Relaxed structures: amorphous Sn51Ga27Si12Zn10 oxide

A learned potential made each cell by melting and quenching, and DFT then relaxed it at 0 K.

A cell of the glass, with its volume free (Ga10O65Si4Sn19Zn4), relaxed in r2SCAN+rVV10:
102
Lattice="10.799 0 0 0 10.799 0 0 0 10.799" pbc="T T T"
Ga 7.206 0.453 0.146
O 10.166 2.516 0.063
O 3.111 8.94 0.165
O 0.621 10.381 0.375
Sn 7.047 4.181 0.622
O 9.593 7.621 0.779
O 5.628 10.591 0.804
O 8.941 0.347 0.89
O 3.779 6.111 0.999
O 0.908 4.609 1.225
O 7.189 6.206 1.274
Ga 0.309 6.492 1.33
O 3.077 0.647 1.404
Zn 3.303 7.965 1.789
Ga 9.024 1.98 1.875
O 8.616 3.788 2.034
O 7.309 9.146 2.014
Zn 10.647 10.501 2.095
O 5.86 3.906 2.205
O 3.259 3.163 2.261
O 10.736 1.641 2.487
Sn 2.674 5.02 2.498
O 1.775 6.867 2.512
Sn 8.63 7.847 2.539
O 7.346 1.327 2.627
Si 3.338 1.592 2.656
O 9.904 6.214 2.817
Zn 6.064 5.808 2.888
Sn 5.945 10.225 2.872
O 4.52 8.644 3.247
O 4.842 1.16 3.302
O 9.973 9.192 3.318
O 4.245 5.807 3.552
Sn 6.284 2.661 3.726
Sn 8.964 4.771 3.807
O 2.336 1.287 3.888
O 7.439 7.071 3.984
O 1.363 4.447 4.073
Sn 0.729 2.354 4.175
O 7.113 4.445 4.475
O 9.746 3.198 4.698
Sn 4.242 7.308 4.847
O 6.633 10.102 4.803
O 10.235 0.684 4.902
O 4.983 3.288 5.203
O 0.858 7.963 5.185
O 7.478 1.876 5.303
Sn 10.435 9.559 5.261
Sn 0.795 5.936 5.388
O 9.557 5.887 5.377
Si 7.144 0.397 5.875
O 5.674 6.403 5.894
O 2.699 6.5 5.881
Sn 7.664 7.125 5.986
O 0.849 2.405 6.189
Ga 6.152 4.549 6.234
O 3.906 8.788 6.188
O 9.166 8.446 6.347
Sn 9.602 1.923 6.437
O 3.502 0.686 6.455
Ga 2.095 8.385 6.584
O 1.152 10.058 6.563
O 8.517 0.07 6.725
Ga 4.513 2.262 6.676
O 5.968 0.684 6.981
O 7.62 5.473 7.103
Ga 4.625 10.194 7.127
O 0.426 5.497 7.33
Sn 1.758 1.056 7.441
O 6.809 8.499 7.352
O 2.961 2.798 7.69
O 8.723 3.147 7.739
O 5.679 3.4 7.697
O 10.7 1.374 8.228
Sn 9.306 5.063 8.215
O 1.894 7.802 8.298
Sn 8.588 9.136 8.274
Zn 7.062 2.382 8.666
O 9.204 7.05 8.732
Ga 1.358 6.055 8.91
O 4.797 9.724 8.89
Ga 5.881 8.292 9.006
O 10.356 9.592 9.006
O 2.289 10.721 9.084
O 8.067 0.27 9.241
O 3.022 5.22 9.357
Sn 3.655 3.195 9.488
O 5.157 6.783 9.503
O 4.688 1.553 9.641
O 0.101 4.678 9.592
O 8.111 5.045 9.938
Sn 1.348 8.981 9.887
Sn 10.088 0.63 9.986
O 7.44 8.527 9.955
Si 4.273 5.775 10.306
O 1.929 2.787 10.366
O 5.107 4.346 10.403
Ga 8.265 6.891 10.45
O 1.082 7.059 10.516
Sn 3.869 10.759 10.507
O 7.239 2.35 10.614
Si 0.585 3.597 10.736

A cell of the glass, with its volume free (Ga10O64Si5Sn18Zn3), relaxed in r2SCAN+rVV10:
100
Lattice="10.6853 0 0 0 10.6853 0 0 0 10.6853" pbc="T T T"
Sn 3.58 9.337 0.138
Ga 2.928 2.277 0.306
Si 9.469 9.617 0.276
O 10.069 1.903 0.485
O 5.573 5.087 0.631
O 8.086 10.495 0.783
O 2.861 0.391 0.866
O 0.024 6.683 0.867
O 6.118 7.54 1.14
O 5.187 10.192 1.191
Ga 8.42 1.713 1.349
Sn 10.612 3.652 1.279
O 3.392 7.661 1.293
Zn 7.434 4.898 1.52
Sn 1.911 6.263 1.519
O 1.769 2.922 1.696
O 10.209 9.397 1.734
O 4.328 2.546 1.774
O 8.696 3.58 1.859
Sn 6.783 9.303 1.973
Ga 4.855 6.516 2.119
Ga 4.189 0.748 2.261
Ga 10.007 7.616 2.341
O 3.427 5.386 2.615
O 8.163 8 2.568
O 0.663 4.871 2.832
O 1.171 7.57 2.916
O 9.291 1.348 2.976
Sn 3.089 3.416 3.182
O 6.551 5.232 3.323
O 9.22 6.066 3.312
Zn 9.473 10.21 3.472
O 5.569 7.652 3.577
O 7.423 10.221 3.603
O 4.886 0.028 3.837
O 2.913 1.405 3.763
Ga 7.476 6.826 3.819
O 6.949 2.608 3.877
Si 10.327 5.192 4.14
Si 6.329 3.978 4.44
Ga 8.783 2.293 4.486
O 4.672 3.882 4.582
O 10.23 8.855 4.677
O 3.081 9.405 4.745
O 9.715 3.871 4.755
Sn 1.453 8.08 4.787
Si 3.575 0.409 4.938
O 2.065 3.875 4.907
Ga 6.438 0.251 5.007
O 2.962 6.744 5.094
O 0.189 6.28 5.281
Sn 4.604 7.991 5.317
O 10.405 1.439 5.426
O 7.847 7.068 5.588
O 7.908 1.096 5.815
O 7.044 4.285 5.858
O 4.862 1.033 5.952
Sn 3.524 4.947 6.012
O 5.985 9.326 6.049
O 5.201 6.178 6.136
O 2.439 0.707 6.153
Sn 1.296 2.414 6.252
Sn 9.644 7.652 6.397
O 1.045 8.345 6.792
Sn 9.46 0.424 6.92
O 3.267 3.177 7.077
Sn 7.02 5.864 7.075
O 3.832 8.409 7.19
O 8.997 9.274 7.293
O 0.542 3.808 7.391
O 0.595 0.898 7.796
Sn 4.498 1.844 7.818
O 2.914 5.598 7.847
O 8.974 6.252 7.797
Zn 2.119 10.351 7.891
Sn 2.302 7.476 8.14
Sn 5.557 9.279 8.054
O 6.363 2.453 8.16
O 6.711 7.584 8.224
O 4.041 0.049 8.562
O 8.874 1.54 8.571
O 6.029 5.076 8.723
O 0.722 6.486 8.829
O 6.783 10.632 8.863
Sn 1.442 4.476 9.012
Si 7.31 1.456 9.057
O 2.15 8.99 9.429
Ga 0.029 1.39 9.543
O 1.624 2.467 9.651
O 4.267 2.697 9.716
O 4.815 8.254 9.675
Sn 9.649 6.452 9.802
O 10.424 10.304 9.903
Ga 5.79 3.684 10.019
Sn 6.231 6.705 10.008
O 10.37 4.467 10.135
O 8.86 8.252 10.334
O 7.128 2.24 10.54
O 7.948 5.775 10.548
O 2.426 5.085 10.668

A cell of the glass, with its volume free (Ga10O65Si4Sn19Zn4), relaxed in r2SCAN+rVV10:
102
Lattice="10.8881 0 0 0 10.8881 0 0 0 10.8881" pbc="T T T"
O 2.754 10.455 0.095
Ga 4.212 0.642 0.173
O 3.886 4.804 0.269
Sn 7.645 7.216 0.264
Sn 10.706 8.138 0.271
O 6.333 5.75 0.715
O 1.843 3.164 0.899
O 9.478 6.794 1.13
Sn 6.862 10.807 1.059
Sn 1.187 0.194 1.246
O 8.989 2.494 1.213
O 6.128 2.065 1.337
O 7.027 8.797 1.473
O 0.419 9.272 1.817
O 4.928 10.758 1.772
O 8.293 0.186 2.354
Si 9.272 1.479 2.445
O 2.609 1.039 2.505
O 10.859 1.117 2.538
O 4.218 3.535 2.56
Ga 6.07 5.494 2.561
Si 5.617 2.744 2.772
Sn 2.327 3.027 2.828
O 7.594 6.613 2.904
O 4.971 6.95 2.874
Ga 6.304 8.217 3.133
O 6.644 3.906 3.217
O 2.732 9.225 3.172
O 0.834 4.173 3.414
O 1.511 6.903 3.496
Ga 0.943 8.673 3.612
Sn 3.982 10.733 3.565
Zn 3.382 7.386 3.783
O 8.924 2.187 3.892
O 5.373 1.6 3.96
O 9.913 8.603 4.108
O 5.671 9.714 4.086
Zn 10.001 3.699 4.224
Sn 8.759 7.03 4.452
Ga 0.978 5.608 4.637
O 2.695 2.705 4.851
O 9.954 5.528 4.851
O 6.97 7.819 4.982
O 4.555 5.225 5.184
O 2.991 0.068 5.358
O 10.723 0.385 5.429
O 3.837 7.964 5.632
O 1.097 8.863 5.552
Ga 9.138 1.476 5.687
O 8.386 10.485 5.716
Ga 5.792 1.706 5.801
O 10.657 2.81 5.937
Sn 1.508 1.405 5.968
Sn 6.623 9.581 5.996
Sn 10.13 9.442 6.065
O 1.874 5.336 6.178
O 7.515 2.245 6.292
Sn 3.384 4.05 6.367
Sn 5.19 6.61 6.436
O 5.423 0.116 6.544
O 9.169 7.65 6.515
Sn 2.782 9.33 6.685
O 5.097 3.044 6.89
O 6.984 5.633 6.934
O 5.846 8.251 7.304
O 1.998 2.799 7.374
O 1.625 0.016 7.528
O 8.955 4.137 7.512
Sn 8.932 6.106 7.749
Sn 6.983 3.658 7.754
Sn 0.079 3.563 7.904
O 0.078 5.635 7.941
O 3.933 5.806 7.929
O 1.841 8.101 8.023
O 9.894 9.954 8.126
O 10.215 1.65 8.288
O 7.329 9.86 8.268
O 3.867 9.696 8.482
Sn 1.911 6.242 8.731
Ga 0.427 0.142 8.904
Ga 5.64 9.327 8.924
O 5.875 4.481 9.248
Si 8.628 9.901 9.172
O 7.481 2.501 9.384
O 2.103 4.295 9.352
O 8.467 6.047 9.652
Ga 2.618 8.984 9.691
O 10.373 3.717 9.889
O 6.043 7.748 9.921
Sn 4.892 6.058 10.012
O 0.787 9.418 10
O 3.245 7.271 10.114
O 8.919 8.605 10.146
Sn 9.31 2.076 10.17
O 5.726 10.765 10.254
O 8.51 0.156 10.353
O 3.923 2.331 10.36
O 0.701 6.565 10.392
O 0.265 1.014 10.565
Zn 5.965 3.078 10.558
Si 2.893 3.638 10.642
Zn 10.1 5.33 10.745

A cell of the glass, with its volume free (Ga10O65Si4Sn19Zn4), relaxed in r2SCAN+rVV10:
102
Lattice="10.785 0 0 0 10.785 0 0 0 10.785" pbc="T T T"
O 1.374 6.036 0.067
Ga 4.598 6.005 0.291
O 4.108 9.693 0.313
Zn 7.851 1.331 0.43
Zn 4.418 2.469 0.36
Sn 10.486 9.207 0.447
O 6.342 5.579 0.494
O 3.668 4.432 0.609
O 6.199 8.617 0.653
O 7.328 3.283 0.76
O 2.932 1.346 1.013
O 0.769 0.042 1.147
Ga 7.906 8.183 1.152
Ga 10.187 3.393 1.27
Si 4.8 8.748 1.504
O 9.378 1.829 1.649
O 9.914 5.252 1.709
Ga 0.718 6.363 1.745
O 4.196 7.236 1.721
O 8.98 9.684 1.652
O 1.047 3.264 2.115
O 0.272 8.07 2.122
O 5.145 2.11 2.155
O 7.268 0.61 2.345
O 7.918 6.98 2.516
Sn 1.67 1.347 2.575
Sn 6.562 3.504 2.612
Si 8.884 5.773 2.929
O 4.937 9.53 2.881
O 1.91 5.778 2.951
Sn 9.075 0.41 3.163
Zn 3.851 5.92 3.21
Sn 5.641 0.537 3.416
O 8.151 4.424 3.421
O 5.234 4.634 3.506
O 2.381 10.501 3.535
Ga 1.698 4.148 3.804
O 0.115 1.071 3.879
O 2.761 2.607 3.882
O 9.961 6.346 4.048
Zn 10.773 8.423 4.017
O 6.303 2.371 4.338
O 9.12 9.416 4.333
O 8.68 1.503 4.861
O 3.231 4.949 4.885
Si 2.853 0.007 5.026
O 4.295 0.894 4.966
Sn 4.44 3.256 5.03
O 0.251 3.88 5.023
O 6.615 10.37 5.066
Sn 7.894 8.74 5.725
O 0.895 8.927 5.694
O 3.563 9.473 5.738
Sn 10.463 1.957 5.762
Sn 10.267 5.603 5.901
O 1.829 0.799 6.04
Ga 7.379 2.322 5.966
O 1.355 6.319 6.084
Ga 2.443 7.935 6.183
O 8.764 6.954 6.337
O 6.025 8.259 6.281
O 5.832 3.216 6.624
Sn 5.316 10.333 6.636
O 8.902 3.197 6.704
O 3.186 3.359 6.717
Ga 2.727 5.161 6.731
O 3.857 6.714 6.779
O 10.038 0.279 6.968
O 6.944 0.934 7.393
O 4.308 1.033 7.595
O 0.528 2.655 7.56
Sn 2.422 1.84 7.744
O 8.364 9.078 7.673
Sn 0.544 9.652 7.702
O 10.059 5.358 7.879
O 2.353 8.607 7.929
Sn 5.298 7.402 8.004
Ga 5.636 2.234 8.336
O 0.023 7.748 8.416
Sn 8.587 0.152 8.502
O 2.118 5.282 8.538
Sn 8.874 7.059 8.543
O 5.26 9.385 8.474
Sn 9.674 3.516 8.619
O 6.93 6.659 8.736
O 1.836 0.212 8.774
O 5.891 3.799 9.336
Sn 1.897 7.187 9.257
O 8.703 1.956 9.361
O 10.245 10.166 9.442
O 2.963 2.637 9.49
O 4.03 6.973 9.605
O 8.447 4.778 9.711
O 5.475 1.266 10.011
Ga 5.747 10.213 10.078
O 7.577 10.439 10.164
O 0.124 3.506 10.309
Sn 2.024 4.176 10.261
Si 6.997 4.413 10.339
O 9.104 7.727 10.557
O 1.589 8.73 10.557
Sn 2.345 10.635 10.659

A cell of the glass, with its volume free (Ga10O64Si5Sn18Zn3), relaxed in r2SCAN+rVV10:
100
Lattice="10.7785 0 0 0 10.7785 0 0 0 10.7785" pbc="T T T"
Sn 3.558 1.324 0.074
Zn 9.012 9.49 0.412
Sn 5.404 9.003 0.671
Sn 6.711 1.003 0.778
Sn 1.847 7.759 0.926
O 10.222 2.814 1.14
O 1.812 1.47 1.247
Si 1.025 2.964 1.214
O 7.108 9.789 1.243
O 4.659 0.207 1.385
O 7.235 2.902 1.367
O 4.14 3.279 1.376
O 5.654 5.82 1.933
O 0.428 6.675 1.868
O 9.932 10.407 1.89
Ga 5.959 4.047 1.981
O 2.945 6.579 2.148
O 8.688 8.065 2.084
O 2.048 9.407 2.11
Ga 0.806 0.071 2.515
Sn 8.99 2.259 2.55
O 1.66 3.779 2.492
O 4.839 8.522 2.539
O 7.616 0.837 2.836
Ga 1.614 5.594 3.055
Ga 3.5 3.465 3.219
Sn 8.367 9.743 3.185
Sn 4.575 6.641 3.414
Sn 9.897 7.26 3.381
O 10.653 1.503 3.54
Sn 3.529 9.785 3.505
O 8.68 3.816 3.643
O 5.343 3.632 3.694
O 1.964 0.136 4.049
O 3.167 5.14 4.179
O 0.334 5.954 4.307
O 6.979 8.599 4.291
O 9.942 9.056 4.388
O 4.896 0.133 4.516
O 8.629 6.293 4.568
O 3.121 2.366 4.7
O 3.522 8.088 4.68
O 5.72 6.124 4.974
Sn 9.75 4.574 5.111
Sn 1.092 1.666 5.182
O 0.843 3.643 5.249
Ga 6.298 9.954 5.303
O 6.485 2.323 5.44
Ga 6.047 4.256 5.377
O 8.039 10.737 5.399
Ga 4.68 1.757 5.549
Sn 7.283 7.072 5.945
Zn 2.663 4.25 5.962
O 0.15 0.212 6.238
O 7.589 4.889 6.301
Ga 9.563 9.642 6.335
O 9.339 2.969 6.4
O 1.6 6.9 6.537
Ga 2.955 8.084 6.45
Sn 7.928 1.604 6.581
O 4.572 3.701 6.577
O 5.657 9.142 6.749
O 8.624 8.172 6.842
O 2.886 9.914 6.822
O 10.096 5.436 6.985
O 1.873 1.891 7.163
O 4.97 1.133 7.344
Si 0.755 6.007 7.562
O 6.16 6.614 7.602
O 1.729 4.692 7.795
O 8.788 0.414 7.892
O 0.169 9.145 7.929
Sn 1.396 10.759 7.918
Sn 8.607 4.328 7.995
Sn 4.593 10.044 8.143
O 7.215 2.784 8.182
O 3.727 7.928 8.203
Sn 5.179 2.901 8.427
Sn 1.233 3.013 8.788
O 0.277 6.695 8.932
O 9.943 3.237 9.023
Si 6.289 5.985 9.049
Si 10.551 8.221 9.25
O 3.041 0.046 9.316
Ga 9.426 1.4 9.322
O 5.22 4.722 9.331
O 0.525 1.114 9.37
O 3.284 2.805 9.366
O 7.784 5.472 9.389
Si 3.881 7.301 9.67
O 9.056 8.389 9.722
O 5.769 9.904 9.722
O 5.493 7.077 10.078
O 5.451 1.801 10.176
O 2.813 6.219 10.178
O 0.814 8.771 10.394
O 8.504 0.829 10.743
O 1.46 3.793 10.674
Zn 3.479 4.485 10.668
O 3.571 8.499 10.765

A cell of the glass, with its volume free (Ga10O65Si4Sn19Zn4), relaxed in r2SCAN+rVV10:
102
Lattice="10.8026 0 0 0 10.8026 0 0 0 10.8026" pbc="T T T"
O 6.019 3.224 0.449
O 5.535 9.435 0.424
O 2.866 3.078 0.501
O 6.045 6.844 0.609
Sn 7.819 4.261 0.664
O 9.355 5.58 0.66
O 9.731 10.764 0.675
Sn 10.055 1.862 1.132
O 4.904 0.927 1.208
O 0.214 7.601 1.294
Sn 1.957 4.61 1.465
Sn 3.861 9.972 1.604
Sn 4.463 2.793 1.787
O 1.923 9.673 1.946
Zn 10.469 9.587 1.962
O 0.505 3.291 2.1
Ga 9.485 6.761 2.081
O 8.636 8.37 2.143
O 8.4 2.755 2.155
O 3.921 4.744 2.216
O 3.873 7.782 2.185
Sn 5.324 6.289 2.331
O 6.975 5.104 2.371
O 7.357 10.668 2.398
Sn 1.857 7.854 2.768
Ga 7.102 1.558 2.892
O 1.443 5.881 2.942
O 10.566 0.831 3.02
O 2.967 1.924 2.984
Si 7.667 9.251 3.086
O 5.567 2.386 3.433
O 6.387 8.303 3.389
O 4.342 10.164 3.547
O 9.519 5.693 3.595
O 0.158 8.505 3.653
Sn 1.156 2.143 3.757
Zn 8.018 4.563 3.932
O 5.143 6.389 4.34
Ga 4.746 8.491 4.316
Zn 4.1 1.068 4.429
O 8.611 9.679 4.432
Ga 0.314 5.335 4.451
O 2.891 7.966 4.535
Ga 9.4 0.712 4.605
O 7.703 1.459 4.703
O 1.534 3.92 4.688
O 10.167 2.476 4.875
Ga 10.186 8.909 5.226
O 6.881 4.118 5.391
O 2.28 1.45 5.507
O 0.555 6.694 5.701
O 10.717 10.679 5.654
Sn 5.105 5.069 5.765
O 5.319 0.578 6.031
O 4.468 3.142 6.002
Sn 6.497 2.258 6.101
O 9.814 4.725 6.055
O 5.012 8.675 6.136
O 3.131 5.405 6.166
Sn 2.351 7.315 6.297
Si 10.061 3.148 6.383
Sn 2.438 3.426 6.469
Ga 1.442 0.164 6.621
O 9.984 8.384 6.944
O 2.205 9.265 6.914
Si 5.557 9.977 6.906
O 8.802 2.396 7.07
Ga 9.901 6.399 7.068
O 0.617 2.828 7.175
O 7.154 10.02 7.183
O 8.093 6.903 7.337
O 5.562 5.26 7.672
O 6.572 2.456 8.107
O 2.633 7.089 8.211
Sn 8.461 8.947 8.218
O 1.91 0.498 8.346
O 4.696 10.087 8.318
O 2.64 3.747 8.465
O 0.023 5.917 8.547
Ga 6.897 6.269 8.521
O 9.486 10.768 8.469
Sn 8.353 1.574 8.874
Sn 2.792 9.203 8.945
O 6.343 7.935 9.102
Ga 2.79 5.554 9.22
O 4.379 2.015 9.296
Sn 5.445 3.781 9.285
O 7.234 4.816 9.595
Sn 2.378 1.966 9.655
O 0.979 8.829 9.685
O 7.19 0.35 9.859
O 9.07 8.072 9.853
Zn 0.028 10.499 9.879
Sn 5.278 0.359 10.054
O 4.334 5.179 10.067
Sn 10.769 7.062 10.142
O 3.823 7.951 10.171
O 0.61 1.623 10.417
O 8.924 2.765 10.405
O 3.219 10.671 10.442
Si 5.415 7.975 10.454
O 1.589 5.716 10.671
